Relaxed structures from a DFT study of these cases:
- MoO2Cl2 adsorbed on a full inhibitor layer of benzoic acid (bound by PhCOOH + NH2* → C7H5O2* + NH3; 4.3 per nm²) on amorphous Si3N4 with 4.3 NH2 and 4.3 NH per nm²
- the reaction N-H* + MoO2Cl2 → N-MoO2Cl* + HCl at a full inhibitor layer of benzoic acid (bound by PhCOOH + NH2* → C7H5O2* + NH3; 4.3 per nm²) on amorphous Si3N4 with 4.3 NH2 and 4.3 NH per nm²
- the reaction [C7H5O2]* + MoO2Cl2 → Cl* + [C7H5O2]MoO2Cl at a full inhibitor layer of benzoic acid (bound by PhCOOH + NH2* → C7H5O2* + NH3; 4.3 per nm²) on amorphous Si3N4 with 4.3 NH2 and 4.3 NH per nm²
- MoO2Cl2 adsorbed on a full inhibitor layer of benzoic acid (bound by PhCOOH + NH2* → C7H5O2* + NH3; 4.3 per nm²), less one molecule per cell, on amorphous Si3N4 with 4.3 NH2 and 4.3 NH per nm²
- the reaction N-H* + MoO2Cl2 → N-MoO2Cl* + HCl at a full inhibitor layer of benzoic acid (bound by PhCOOH + NH2* → C7H5O2* + NH3; 4.3 per nm²), less one molecule per cell, on amorphous Si3N4 with 4.3 NH2 and 4.3 NH per nm²
- the reaction [C7H5O2]* + MoO2Cl2 → Cl* + [C7H5O2]MoO2Cl at a full inhibitor layer of benzoic acid (bound by PhCOOH + NH2* → C7H5O2* + NH3; 4.3 per nm²), less one molecule per cell, on amorphous Si3N4 with 4.3 NH2 and 4.3 NH per nm²

They can include metastable forms and reference structures, such as a clean host or a free molecule. Learned potentials proposed many of the starting structures, and made any amorphous part.

A slab (C21ClH35N42O6Si31), relaxed in r2SCAN+rVV10 with the first 39 atoms held:
136
Lattice="10.7284 0 0 0.5929 10.8538 0 0 0 30" pbc="T T F"
H 2.188 4.547 6
H 5.754 2.33 6.18
H 10.494 4.261 6.169
H 3.997 7.335 6.398
H 6.981 8.052 6.417
H 3.483 2.948 6.589
H 6.258 10.457 6.727
H 5.228 4.859 6.786
Si 1.007 4.577 6.898
H 1.956 8.568 7.009
H 10.335 1.802 7.178
N 3.734 6.919 7.282
Si 5.192 1.868 7.478
N 3.711 2.662 7.536
N 8.811 6.255 7.483
H 2.967 10.382 7.474
N 5.474 0.144 7.553
H 8.732 0.884 7.606
H 11.187 8.916 7.608
N 0.959 6.191 7.706
Si 7.428 7.49 7.714
N 8.138 0.096 7.828
Si 4.791 5.75 7.882
Si 2.231 7.385 7.867
N 10.335 8.554 8.019
N 1.193 3.546 8.275
Si 10.277 6.88 8.401
N 3.258 10.443 8.433
Si 10.619 2.415 8.501
N 6.178 6.616 8.522
Si 6.697 0.455 8.707
N 6.376 2.136 8.839
Si 2.889 3.427 8.774
Si 9.291 9.658 8.783
Si 8.696 4.95 8.914
N 7.897 8.588 8.904
N 9.094 3.269 8.985
N 3.942 4.813 9.137
N 2.371 7.853 9.543
Si 2.256 0.797 9.614
N 0.536 1.143 9.573
Si 3.479 9.262 9.635
Si 7.494 3.031 9.834
N 9.8 5.961 9.785
N 7.272 4.739 9.888
N 3.079 2.266 9.991
N 4.978 8.644 10.024
Si 6.638 8.917 10.037
Si 6.419 6.197 10.212
N 7.108 10.529 10.343
N 9.648 10.515 10.321
Si 3.931 5.092 10.828
N 3.404 10.562 10.806
Si 10.525 0.263 10.914
Si 1.961 7.074 11.11
N 7.044 7.581 11.08
N 5.007 6.293 11.234
N 2.302 5.341 11.274
Si 10.034 5.75 11.447
N 7.759 2.459 11.46
Si 8.429 10.316 11.514
Si 3.662 2.454 11.607
Si 4.701 7.945 11.633
N 0.956 9.678 11.632
N 4.65 3.801 11.651
N 11.104 7.058 11.748
N 10.52 4.103 11.789
N 4.743 1.258 12.16
N 3.034 7.991 12.155
Si 4.369 10.707 12.248
N 10.479 1.364 12.292
Si 9.414 2.779 12.298
Si 1.437 4.222 12.299
N 8.948 8.842 12.38
Si 6.436 1.714 12.481
N 8.726 6.005 12.515
Si 7.931 7.478 12.504
Si 10.633 8.565 12.455
N 2.212 2.69 12.551
H 4.851 4.113 12.6
N 5.279 9.29 12.592
N 7.391 0.375 12.891
Si 2.132 9.357 12.864
Si 1.286 1.383 13.22
H 8.566 5.275 13.209
N 2.94 10.83 13.312
H 5.49 9.174 13.575
H 7.828 10.682 13.727
O 6.258 2.71 13.841
O 1.296 4.909 13.839
N 8.996 3.333 13.869
O 6.926 7.504 13.855
N 0.861 8.796 13.891
O 3.496 4.962 14.308
H 8.386 2.766 14.439
H 9.805 3.595 14.42
C 2.34 5.139 14.643
H 0.92 8.143 14.659
H 4.628 7.53 14.826
C 5.788 2.163 14.984
O 5.426 1.006 15.058
C 7.351 7.766 15.107
Cl 0.839 1.813 15.192
H 6.98 4.619 15.184
H 10.64 6.136 15.411
O 8.503 7.613 15.453
C 4.925 8.145 15.669
C 1.936 5.645 15.975
C 6.279 8.303 15.978
C 5.836 3.077 16.148
C 6.528 4.289 16.112
C 0.649 6.139 16.205
H 2.91 8.636 16.224
C 3.961 8.75 16.464
H 3.873 5.262 16.797
C 2.88 5.643 17
C 6.656 9.03 17.109
H 4.711 1.702 17.334
C 5.243 2.645 17.337
C 6.654 5.045 17.271
H 7.218 5.969 17.252
H 7.711 9.141 17.33
C 11.052 6.658 17.45
H 10.062 7.069 17.608
C 4.342 9.497 17.572
C 5.688 9.625 17.902
H 3.584 9.977 18.181
C 2.539 6.131 18.252
C 5.346 3.418 18.482
C 6.066 4.61 18.454
C 1.266 6.649 18.474
H 5.983 10.204 18.769
H 3.274 6.127 19.048
H 4.875 3.09 19.401
H 6.167 5.205 19.355
H 1.008 7.049 19.449
